Relaxed structures: In0.5625Al0.1875Ga0.25As/In0.3125Al0.6875As on InP(001)

Each layer is strained to the substrate's lattice, and an alloy is one quasirandom cell.

A superlattice of the two layers (Al19As48Ga5In24), relaxed in r2SCAN:
96
Lattice="8.3226 0 0 0 8.3226 0 0 0 34.8052" pbc="T T T"
In 0.007 4.162 0.799
Ga 4.15 4.156 0.766
In 0.005 8.319 0.75
In 4.152 8.32 0.802
As 6.125 4.058 2.23
As 2.194 4.178 2.226
As 6.254 0.107 2.344
As 2.064 8.304 2.337
In 6.206 6.207 3.732
In 2.119 2.116 3.816
Al 6.206 2.119 3.751
In 2.125 6.203 3.85
As 8.199 2.196 5.188
As 4.291 2.077 5.305
As 8.285 6.139 5.286
As 4.211 6.247 5.403
Al 4.218 0.018 6.7
In 8.249 0.027 6.686
Ga 4.217 4.144 6.688
Ga 8.257 4.146 6.676
As 2.072 4.145 7.927
As 2.179 0.008 8.026
As 6.24 4.153 8.135
As 6.123 8.322 8.24
In 2.113 2.111 9.541
Al 6.213 2.105 9.54
In 2.11 6.204 9.536
Ga 6.209 6.204 9.546
As 8.218 2.067 10.914
As 8.213 6.252 10.946
As 4.27 2.193 11.017
As 4.271 6.133 11.049
In 4.224 0.019 12.476
In 8.244 0.017 12.522
Ga 4.229 4.143 12.491
In 8.257 4.142 12.475
As 2.178 4.148 13.826
As 2.095 0.01 13.957
As 6.145 4.063 14.031
As 6.207 0.101 14.164
In 2.129 6.196 15.43
In 2.123 2.124 15.477
Al 6.196 2.123 15.546
In 6.196 6.202 15.544
As 8.242 2.114 16.9
As 4.24 2.194 17.044
As 0.043 6.219 16.963
As 4.116 6.138 17.108
In 0.024 0.014 18.461
In 4.14 0.015 18.512
In 0.023 4.153 18.522
Al 4.146 4.158 18.533
As 6.15 4.253 19.94
As 2.178 4.139 20.036
As 6.258 8.237 20.004
As 2.068 0.024 20.101
Al 2.093 2.093 21.44
In 6.233 2.098 21.423
Al 2.094 6.231 21.392
Al 6.234 6.231 21.375
As 4.179 6.245 22.75
As 8.31 6.23 22.733
As 0.095 2.088 22.872
As 4.068 2.08 22.891
Al 4.167 4.198 24.148
Al 8.32 4.195 24.146
Al 4.167 8.288 24.152
Al 8.32 8.286 24.15
As 2.081 4.274 25.446
As 6.245 4.163 25.511
As 2.091 8.213 25.467
As 6.232 8.321 25.531
In 2.098 2.093 26.895
Al 6.23 2.093 26.897
Al 2.095 6.231 26.891
Al 6.231 6.231 26.885
As 4.154 6.146 28.248
As 0.01 6.252 28.181
As 8.225 2.066 28.307
As 4.265 2.175 28.373
In 0.01 4.202 29.787
Al 4.165 4.202 29.766
In 0.01 8.276 29.831
In 4.162 8.282 29.775
As 6.14 4.29 31.205
As 2.192 4.176 31.261
As 6.221 8.203 31.345
As 2.114 8.313 31.399
Al 2.122 2.121 32.657
In 6.207 2.124 32.67
Al 2.122 6.205 32.701
Al 6.208 6.201 32.718
As 0.109 2.104 34.026
As -0.001 6.214 33.988
As 4.056 2.169 34.149
As 4.168 6.149 34.116
